Crystal record: CsKAuBi (Ama2)

This crystal was built from Cs2AuBi (Cmcm; itself a constructed crystal) by replacing 50% of the Cs by K in an ordered pattern.

How was it computed?
Our DFT code relaxed the cell in r2SCAN, with our DFT code's soft PAW datasets, plane waves to 500 eV, Gaussian smearing of 0.02 eV. A copy was also relaxed with the hybrid HSE06 (our DFT code).

Computing times, on virtual CPUs of a shared AMD EPYC server
Method | k-points | One run
r2SCAN (our DFT code) | 4×4×3 | 73 s on 1 CPU
r2SCAN+D3(BJ) (our DFT code) | 4×4×3 | 64 s on 2 CPUs
HSE06 (our DFT code) | 3×3×3 | 52 s on 2 CPUs
Hartree-Fock (our DFT code) | 3×3×3 | 2 min on 2 CPUs
One run is the wall time to compute the 8-atom cell from scratch, at fixed geometry with those k-points, plus any analysis of its bands, orbitals and charges, which differs between methods. Semilocal runs correct the energies, forces and stresses of HSE06 (our DFT code) and Hartree-Fock (our DFT code) for a coarse k-mesh, and a single run's time leaves them out.

Spin-orbit coupling is left out of the properties listed below, though the crystal holds Bi. The HSE06 k-mesh is coarse, which can put its gap about 0.05 eV off.

Where are the atoms?
The crystal is orthorhombic (Ama2). Its primitive cell in extended XYZ format, in Å:
8
Lattice="5.6905 -3.9469 0 5.6905 3.9469 0 0 0 7.2273" pbc="T T T"
Cs 7.62 -1.518 1.807
Cs 7.62 1.518 5.42
K 3.871 1.508 5.42
K 3.871 -1.508 1.807
Au 11.197 0 0
Au 11.197 0 3.614
Bi 5.764 1.894 1.807
Bi 5.764 -1.894 5.42

What is known of its stability?
At 0 K, r2SCAN finds no imaginary vibration at the zone centre, though PBEsol in our DFT code finds a vibration that is very soft or unstable. Its r2SCAN energy of mixing from Cs2AuBi and K2AuBi in the Cmcm structure is +16 meV/atom.

What does the calculation predict?
Property | Method and value
Band gap (eV) | r2SCAN gives 1.21, HSE06 gives 1.32
Formation energy (eV/atom) | r2SCAN gives −0.523, HSE06 gives −0.466
Volume per atom (Å³) | r2SCAN gives 40.58, HSE06 gives 41.16
Bulk modulus (GPa) | HSE06 gives 13

In r2SCAN the gap is nearly direct; the valence edge is mainly Bi p. Hartree-Fock typically makes a semiconductor's gap 5.9 eV too wide. Hartree-Fock in our DFT code disagrees on the band gap, giving 5.15 eV. Local-orbital LDA in the program SIESTA disagrees on the volume per atom, giving 35.87 Å³. OFR2 in the program VASP has no result, as it failed a test of convergence.